Relaxed structures from a DFT study of Cu at the Σ5 (210)[001] symmetric tilt grain boundary in fcc Al

They can include metastable forms and reference structures, such as a clean host or a free molecule. Learned potentials proposed many of the starting structures, and made any amorphous part.

A bicrystal and its third vector (Al160Cu), relaxed in r2SCAN:
161
Lattice="9.9866 4.4662 0.0015 0 8.9323 0.0032 -0.0003 0.0105 29.8079" pbc="T T T"
Al 1.999 0.924 0.003
Al 0.001 5.388 0.002
Al 3.996 5.388 0.003
Al 7.993 5.385 0.003
Al 5.991 9.851 0.003
Al 1.999 3.57 1.279
Al 5.996 3.571 1.275
Al 0.003 8.036 1.278
Al 3.995 8.036 1.279
Al 7.99 8.037 1.278
Al 0.003 1.774 1.982
Al 1.999 6.239 1.981
Al 5.994 6.24 1.987
Al 3.996 10.706 1.983
Al 7.991 10.706 1.986
Al 0.001 4.468 2.926
Al 3.997 4.468 2.927
Al 7.991 4.469 2.929
Al 1.999 8.936 2.932
Al 5.993 8.935 2.929
Al 2 2.656 3.868
Al 0.001 7.123 3.866
Al 3.998 7.122 3.867
Al 7.991 7.122 3.868
Al 5.995 11.589 3.868
Al 0.003 0.891 4.727
Al 2 5.358 4.721
Al 5.994 5.356 4.729
Al 3.997 9.823 4.727
Al 7.993 9.822 4.73
Al 0.002 3.567 5.633
Al 3.997 3.567 5.63
Al 1.999 8.034 5.631
Al 5.994 8.034 5.634
Al 7.992 12.5 5.633
Al 2 1.775 6.531
Al 0.001 6.241 6.531
Al 3.997 6.241 6.533
Al 7.991 6.241 6.532
Al 5.995 10.708 6.532
Al 2 4.457 7.423
Al 5.994 4.455 7.44
Al 0.003 8.92 7.437
Al 3.996 8.921 7.434
Al 7.992 8.921 7.439
Al -0.001 2.668 8.335
Al 4 2.668 8.332
Al 2 7.131 8.334
Al 5.999 7.138 8.34
Al 7.987 11.605 8.34
Al 4.004 5.347 9.238
Al 7.988 5.345 9.239
Al 2 9.806 9.23
Al 5.997 9.811 9.24
Al 9.982 9.813 9.237
Al 1.999 3.567 10.096
Al 4.001 8.017 10.138
Al 9.984 12.483 10.139
Al 5.987 3.552 10.156
Al 7.997 8.018 10.16
Al 2 6.249 11.002
Al 9.982 6.249 11.006
Al 6 6.261 11.016
Al 4.004 10.715 11.005
Al 7.985 10.727 11.016
Al 7.97 4.444 11.939
Al 2 8.906 11.919
Al 6.017 8.91 11.943
Al 4.003 4.455 11.951
Al 9.985 8.921 11.956
Al 2 2.712 12.746
Al 5.981 2.688 12.925
Al 0.014 7.149 12.883
Al 3.987 7.149 12.884
Al 8.008 7.154 12.928
Al 2 5.341 13.617
Al 9.953 5.326 13.599
Al 5.989 5.37 13.625
Al 4.032 9.794 13.597
Al 7.998 9.836 13.625
Cu 1.999 1.587 14.912
Al 0.051 3.532 14.906
Al 3.944 3.532 14.904
Al 1.998 7.923 14.908
Al 5.97 8.032 14.907
Al 8.012 12.498 14.908
Al 9.945 5.338 16.217
Al 1.999 5.351 16.195
Al 5.989 5.383 16.188
Al 4.039 9.805 16.216
Al 7.996 9.849 16.188
Al 5.979 2.702 16.884
Al 0.011 7.16 16.929
Al 3.985 7.16 16.931
Al 8.004 7.168 16.887
Al 1.999 2.724 17.07
Al 4 4.467 17.856
Al 7.967 4.457 17.871
Al 1.998 8.919 17.888
Al 6.016 8.923 17.875
Al 9.983 8.933 17.861
Al 1.999 6.262 18.812
Al 5.999 6.275 18.8
Al 9.982 6.261 18.812
Al 4.002 10.728 18.811
Al 7.985 10.741 18.8
Al 1.998 3.581 19.718
Al 5.986 3.566 19.654
Al 3.999 8.031 19.676
Al 7.997 8.032 19.657
Al 9.984 12.497 19.676
Al 4.001 5.362 20.578
Al 7.987 5.36 20.577
Al 1.998 9.821 20.59
Al 5.995 9.826 20.577
Al 9.981 9.828 20.578
Al 3.998 2.684 21.477
Al 1.998 7.147 21.481
Al 9.985 7.15 21.482
Al 5.997 7.154 21.475
Al 7.985 11.621 21.475
Al 1.998 4.474 22.391
Al 5.993 4.471 22.375
Al 0.002 8.937 22.384
Al 3.994 8.938 22.381
Al 7.991 8.938 22.376
Al 1.998 1.793 23.282
Al 0.001 6.259 23.28
Al 3.996 6.259 23.282
Al 7.989 6.259 23.282
Al 5.994 10.725 23.282
Al 0.001 3.586 24.181
Al 3.996 3.586 24.178
Al 7.991 3.586 24.177
Al 1.998 8.053 24.182
Al 5.993 8.053 24.18
Al 0.001 0.91 25.087
Al 1.998 5.378 25.094
Al 5.992 5.375 25.085
Al 3.995 9.843 25.087
Al 7.991 9.841 25.085
Al 1.997 2.676 25.947
Al -0.001 7.142 25.946
Al 3.996 7.143 25.947
Al 7.989 7.142 25.947
Al 5.993 11.609 25.947
Al 0 4.489 26.886
Al 3.996 4.489 26.888
Al 7.99 4.49 26.886
Al 1.998 8.957 26.89
Al 5.992 8.956 26.886
Al 0.001 1.794 27.833
Al 1.998 6.258 27.833
Al 5.993 6.26 27.829
Al 3.994 10.726 27.833
Al 7.99 10.726 27.829
Al 1.998 3.59 28.536
Al 5.994 3.592 28.534
Al 0.001 8.057 28.534
Al 3.994 8.057 28.536
Al 7.988 8.058 28.537

A bicrystal and its third vector (Al160), relaxed in r2SCAN:
160
Lattice="9.9866 4.4662 0 0 8.9323 0 0 0 29.7072" pbc="T T T"
Al 1.997 0.928 0
Al 0 5.394 0
Al 3.995 5.394 0
Al 7.989 5.394 0
Al 5.992 9.861 0
Al 1.997 3.578 1.275
Al 5.992 3.578 1.275
Al 0 8.044 1.275
Al 3.995 8.044 1.275
Al 7.989 8.044 1.275
Al 0 1.781 1.978
Al 1.997 6.247 1.978
Al 5.992 6.247 1.978
Al 3.995 10.713 1.978
Al 7.989 10.713 1.978
Al 0 4.478 2.922
Al 3.995 4.478 2.922
Al 7.989 4.478 2.922
Al 1.997 8.944 2.922
Al 5.992 8.944 2.922
Al 1.997 2.666 3.862
Al 0 7.132 3.862
Al 3.995 7.132 3.862
Al 7.989 7.132 3.862
Al 5.992 11.598 3.862
Al 0 0.901 4.721
Al 1.997 5.367 4.721
Al 5.992 5.367 4.721
Al 3.995 9.833 4.721
Al 7.989 9.833 4.721
Al 0 3.578 5.628
Al 3.995 3.578 5.628
Al 7.989 3.578 5.628
Al 1.997 8.044 5.628
Al 5.992 8.044 5.628
Al 1.997 1.785 6.526
Al 0 6.251 6.526
Al 3.995 6.251 6.526
Al 7.989 6.251 6.526
Al 5.992 10.718 6.526
Al 0 0 7.427
Al 1.997 4.466 7.427
Al 5.992 4.466 7.427
Al 3.995 8.932 7.427
Al 7.989 8.932 7.427
Al 0 2.681 8.328
Al 3.995 2.681 8.328
Al 1.997 7.147 8.328
Al 5.992 7.147 8.328
Al 7.989 11.613 8.328
Al 0 5.355 9.226
Al 3.995 5.355 9.226
Al 7.989 5.355 9.226
Al 1.997 9.821 9.226
Al 5.992 9.821 9.226
Al 1.997 3.565 10.132
Al 5.992 3.565 10.132
Al 0 8.031 10.132
Al 3.995 8.031 10.132
Al 7.989 8.031 10.132
Al 0 1.8 10.992
Al 3.995 1.8 10.992
Al 1.997 6.266 10.992
Al 5.992 6.266 10.992
Al 7.989 10.732 10.992
Al 0 4.455 11.932
Al 3.995 4.455 11.932
Al 7.989 4.455 11.932
Al 1.997 8.921 11.932
Al 5.992 8.921 11.932
Al 1.997 2.685 12.875
Al 5.992 2.685 12.875
Al 0 7.151 12.875
Al 3.995 7.151 12.875
Al 7.989 7.151 12.875
Al 0 0.888 13.579
Al 1.997 5.354 13.579
Al 5.992 5.354 13.579
Al 3.995 9.82 13.579
Al 7.989 9.82 13.579
Al 0 3.538 14.854
Al 3.995 3.538 14.854
Al 1.997 8.004 14.854
Al 5.992 8.004 14.854
Al 7.989 12.47 14.854
Al 0 0.888 16.128
Al 1.997 5.354 16.128
Al 5.992 5.354 16.128
Al 3.995 9.82 16.128
Al 7.989 9.82 16.128
Al 1.997 2.685 16.832
Al 5.992 2.685 16.832
Al 0 7.151 16.832
Al 3.995 7.151 16.832
Al 7.989 7.151 16.832
Al 0 4.455 17.775
Al 3.995 4.455 17.775
Al 7.989 4.455 17.775
Al 1.997 8.921 17.775
Al 5.992 8.921 17.775
Al 0 1.8 18.715
Al 3.995 1.8 18.715
Al 1.997 6.266 18.715
Al 5.992 6.266 18.715
Al 7.989 10.732 18.715
Al 1.997 3.565 19.575
Al 5.992 3.565 19.575
Al 0 8.031 19.575
Al 3.995 8.031 19.575
Al 7.989 8.031 19.575
Al 0 5.355 20.481
Al 3.995 5.355 20.481
Al 7.989 5.355 20.481
Al 1.997 9.821 20.481
Al 5.992 9.821 20.481
Al 0 2.681 21.38
Al 3.995 2.681 21.38
Al 1.997 7.147 21.38
Al 5.992 7.147 21.38
Al 7.989 11.613 21.38
Al 0 0 22.28
Al 1.997 4.466 22.28
Al 5.992 4.466 22.28
Al 3.995 8.932 22.28
Al 7.989 8.932 22.28
Al 1.997 1.785 23.181
Al 0 6.251 23.181
Al 3.995 6.251 23.181
Al 7.989 6.251 23.181
Al 5.992 10.718 23.181
Al 0 3.578 24.079
Al 3.995 3.578 24.079
Al 7.989 3.578 24.079
Al 1.997 8.044 24.079
Al 5.992 8.044 24.079
Al 0 0.901 24.986
Al 1.997 5.367 24.986
Al 5.992 5.367 24.986
Al 3.995 9.833 24.986
Al 7.989 9.833 24.986
Al 1.997 2.666 25.846
Al 0 7.132 25.846
Al 3.995 7.132 25.846
Al 7.989 7.132 25.846
Al 5.992 11.598 25.846
Al 0 4.478 26.785
Al 3.995 4.478 26.785
Al 7.989 4.478 26.785
Al 1.997 8.944 26.785
Al 5.992 8.944 26.785
Al 0 1.781 27.729
Al 1.997 6.247 27.729
Al 5.992 6.247 27.729
Al 3.995 10.713 27.729
Al 7.989 10.713 27.729
Al 1.997 3.578 28.433
Al 5.992 3.578 28.433
Al 0 8.044 28.433
Al 3.995 8.044 28.433
Al 7.989 8.044 28.433

A bicrystal and its third vector (Al64Cu), relaxed in r2SCAN:
65
Lattice="5.992 -4.4662 -0.0001 1.9973 4.4662 0.0001 0 0.0005 29.7365" pbc="T T T"
Al 1.994 0.932 0.002
Al 5.983 0.931 0.002
Al 3.991 -0.894 1.273
Al 1.994 3.57 1.274
Al 5.988 -2.692 1.964
Al 3.992 1.776 1.967
Al 1.996 0.008 2.902
Al 5.989 0.006 2.903
Al 3.992 -1.808 3.843
Al 1.997 2.657 3.844
Al 5.991 -3.576 4.691
Al 3.993 0.889 4.699
Al 1.996 -0.892 5.591
Al 5.993 -0.893 5.594
Al 3.999 -2.689 6.485
Al 1.999 1.779 6.493
Al 3.996 -0.013 7.393
Al 2.001 4.46 7.38
Al 5.989 -1.795 8.289
Al 4.001 2.67 8.279
Al 2.006 0.875 9.183
Al 5.992 0.881 9.18
Al 2.004 3.568 10.037
Al 3.995 -0.915 10.102
Al 5.996 -2.68 10.949
Al 4 1.791 10.946
Al 2.006 -0.006 11.886
Al 5.994 -0.019 11.864
Al 2.013 2.74 12.703
Al 3.988 -1.767 12.87
Al 5.954 -3.547 13.553
Al 4.044 0.874 13.554
Al 1.974 -0.987 14.87
Al 6.059 -0.878 14.87
Cu 2.007 1.616 14.871
Al 5.954 -3.546 16.188
Al 4.044 0.875 16.186
Al 3.988 -1.767 16.871
Al 2.013 2.741 17.038
Al 2.006 -0.005 17.855
Al 5.994 -0.018 17.877
Al 5.996 -2.679 18.792
Al 4 1.792 18.795
Al 3.995 -0.915 19.639
Al 2.004 3.569 19.704
Al 2.006 0.875 20.558
Al 5.992 0.881 20.561
Al 5.989 -1.794 21.451
Al 4.001 2.671 21.462
Al 3.996 -0.012 22.347
Al 2.001 4.461 22.361
Al 1.999 1.78 23.248
Al 3.999 -2.688 23.255
Al 1.996 -0.891 24.15
Al 5.993 -0.892 24.147
Al 5.991 -3.575 25.05
Al 3.993 0.89 25.042
Al 3.992 -1.807 25.898
Al 1.997 2.658 25.897
Al 1.996 0.009 26.839
Al 5.989 0.007 26.837
Al 5.988 -2.691 27.777
Al 3.992 1.777 27.774
Al 3.991 -0.893 28.468
Al 1.994 3.571 28.467

A bicrystal and its third vector (Al64), relaxed in r2SCAN:
64
Lattice="5.992 -4.4662 0 1.9973 4.4662 0 0 0 29.4994" pbc="T T T"
Al 1.988 0.93 0
Al 5.983 0.93 0
Al 3.988 -0.893 1.27
Al 1.991 3.573 1.27
Al 5.987 -2.689 1.962
Al 3.989 1.777 1.962
Al 1.993 0.009 2.895
Al 5.988 0.009 2.895
Al 3.991 -1.804 3.835
Al 1.994 2.662 3.835
Al 5.989 -3.569 4.688
Al 3.992 0.897 4.688
Al 1.995 -0.885 5.582
Al 5.989 -0.885 5.582
Al 3.996 -2.681 6.478
Al 1.998 1.785 6.478
Al 0 0 7.375
Al 3.995 0 7.375
Al 5.991 -1.785 8.272
Al 3.994 2.681 8.272
Al 2 0.885 9.168
Al 5.995 0.885 9.168
Al 3.997 -0.897 10.062
Al 2 3.569 10.062
Al 5.996 -2.662 10.914
Al 3.998 1.804 10.914
Al 2.002 -0.009 11.855
Al 5.996 -0.009 11.855
Al 4 -1.777 12.787
Al 2.003 2.689 12.787
Al 5.999 -3.573 13.48
Al 4.001 0.893 13.48
Al 2.007 -0.93 14.75
Al 6.001 -0.93 14.75
Al 5.999 -3.573 16.019
Al 4.001 0.893 16.019
Al 4 -1.777 16.712
Al 2.003 2.689 16.712
Al 2.002 -0.009 17.644
Al 5.996 -0.009 17.644
Al 5.996 -2.662 18.585
Al 3.998 1.804 18.585
Al 3.997 -0.897 19.437
Al 2 3.569 19.437
Al 2 0.885 20.332
Al 5.995 0.885 20.332
Al 5.991 -1.785 21.228
Al 3.994 2.681 21.228
Al 0 0 22.125
Al 3.995 0 22.125
Al 3.996 -2.681 23.022
Al 1.998 1.785 23.022
Al 1.995 -0.885 23.917
Al 5.989 -0.885 23.917
Al 5.989 -3.569 24.812
Al 3.992 0.897 24.812
Al 3.991 -1.804 25.664
Al 1.994 2.662 25.664
Al 1.993 0.009 26.605
Al 5.988 0.009 26.605
Al 5.987 -2.689 27.537
Al 3.989 1.777 27.537
Al 3.988 -0.893 28.23
Al 1.991 3.573 28.23

A bicrystal and its third vector (Al32Cu), relaxed in r2SCAN:
33
Lattice="3.9947 0 -0.0001 -1.9973 4.4662 -0.0012 -0.0004 -0.008 30.1378" pbc="T T T"
Al 1.999 0.94 0.003
Al 2 3.575 1.281
Al 0.002 1.775 1.989
Al 1.999 0.007 2.931
Al 1.999 2.657 3.875
Al 0.002 0.883 4.749
Al 0.002 3.567 5.647
Al 1.999 1.769 6.544
Al 1.999 4.448 7.44
Al 0.001 2.659 8.339
Al 1.998 0.868 9.236
Al 1.998 3.539 10.124
Al 0.001 1.758 11.042
Al 0 4.423 11.948
Al 1.998 2.715 12.863
Al 0 0.877 13.692
Cu 1.997 1.629 15.072
Al -0.001 3.485 15.074
Al -0.001 0.877 16.453
Al 1.997 2.714 17.281
Al 0 4.421 18.199
Al 0 1.756 19.104
Al 1.997 3.536 20.022
Al 1.997 0.865 20.91
Al 0 2.656 21.807
Al 1.997 4.443 22.703
Al 1.998 1.764 23.602
Al 0 3.561 24.499
Al 0 0.876 25.397
Al 1.998 2.649 26.271
Al 1.998 -0.001 27.215
Al 0.001 1.765 28.157
Al 1.998 3.565 28.864

A bicrystal and its third vector (Al32), relaxed in r2SCAN:
{"group": "Cmcm", "cell": {"a": 3.995, "b": 8.932, "c": 29.704}, "sites": [["Al", "4a", 0, 0, 0], ["Al", "4c", 0, 0.3928, 0.25], ["Al", "8f", 0, 0.098, 0.207], ["Al", "8f", 0, 0.1009, 0.5907], ["Al", "8f", 0, 0.2004, 0.6835], ["Al", "8f", 0, 0.2008, 0.1198], ["Al", "8f", 0, 0.3002, 0.0301], ["Al", "8f", 0, 0.4012, 0.5605], ["Al", "8f", 0, 0.4971, 0.1517]]}
